Relaxed crystal structures

Ca4SeS3 (Pm-3m), relaxed in r2SCAN+rVV10:
{"group": "Pm-3m", "cell": {"a": 5.736}, "sites": [["Se", "1a", 0, 0, 0], ["S", "3c", 0, 0.5, 0.5], ["Ca", "1b", 0.5, 0.5, 0.5], ["Ca", "3d", 0.5, 0, 0]]}

SrCa3S4 (Pm-3m), relaxed in r2SCAN+rVV10:
{"group": "Pm-3m", "cell": {"a": 5.772}, "sites": [["Sr", "1a", 0, 0, 0], ["Ca", "3c", 0, 0.5, 0.5], ["S", "1b", 0.5, 0.5, 0.5], ["S", "3d", 0.5, 0, 0]]}

Ca4SeS3 (Cmmm), relaxed in r2SCAN+rVV10:
{"group": "Cmmm", "cell": {"a": 11.468, "b": 8.11, "c": 4.054}, "sites": [["Se", "2a", 0, 0, 0], ["S", "2b", 0.5, 0, 0], ["S", "4f", 0.25, 0.25, 0.5], ["Ca", "4g", 0.2529, 0, 0], ["Ca", "4j", 0, 0.2559, 0.5]]}

Ca4SeS3 (Cmmm), relaxed in r2SCAN:
{"group": "Cmmm", "cell": {"a": 11.513, "b": 8.142, "c": 4.07}, "sites": [["Se", "2a", 0, 0, 0], ["S", "2b", 0.5, 0, 0], ["S", "4f", 0.25, 0.25, 0.5], ["Ca", "4g", 0.2528, 0, 0], ["Ca", "4j", 0, 0.2558, 0.5]]}

NaCa2LaS4 (Cmmm), relaxed in r2SCAN+rVV10:
{"group": "Cmmm", "cell": {"a": 11.526, "b": 8.076, "c": 4.114}, "sites": [["Na", "2a", 0, 0, 0], ["La", "2b", 0.5, 0, 0], ["Ca", "4f", 0.25, 0.25, 0.5], ["S", "4g", 0.2511, 0, 0], ["S", "4j", 0, 0.2533, 0.5]]}

Ca4SeS3 (P2/c), relaxed in r2SCAN+rVV10:
{"group": "P2/c", "cell": {"a": 7.023, "b": 8.111, "c": 7.021, "beta": 109.48}, "sites": [["Se", "2e", 0, 0.126, 0.25], ["S", "2e", 0, 0.624, 0.25], ["S", "2f", 0.5, 0.3757, 0.25], ["S", "2f", 0.5, 0.8739, 0.25], ["Ca", "4g", 0.2571, 0.1289, -0.0014], ["Ca", "4g", 0.2515, 0.3791, 0.5044]]}

Ca4SeS3 (I-43m), relaxed in r2SCAN+rVV10:
{"group": "I-43m", "cell": {"a": 11.466}, "sites": [["Se", "8c", 0.1257, 0.1257, 0.1257], ["Ca", "8c", 0.8708, 0.8708, 0.8708], ["Ca", "24g", 0.1249, 0.1249, 0.3788], ["S", "24g", 0.375, 0.375, 0.124]]}
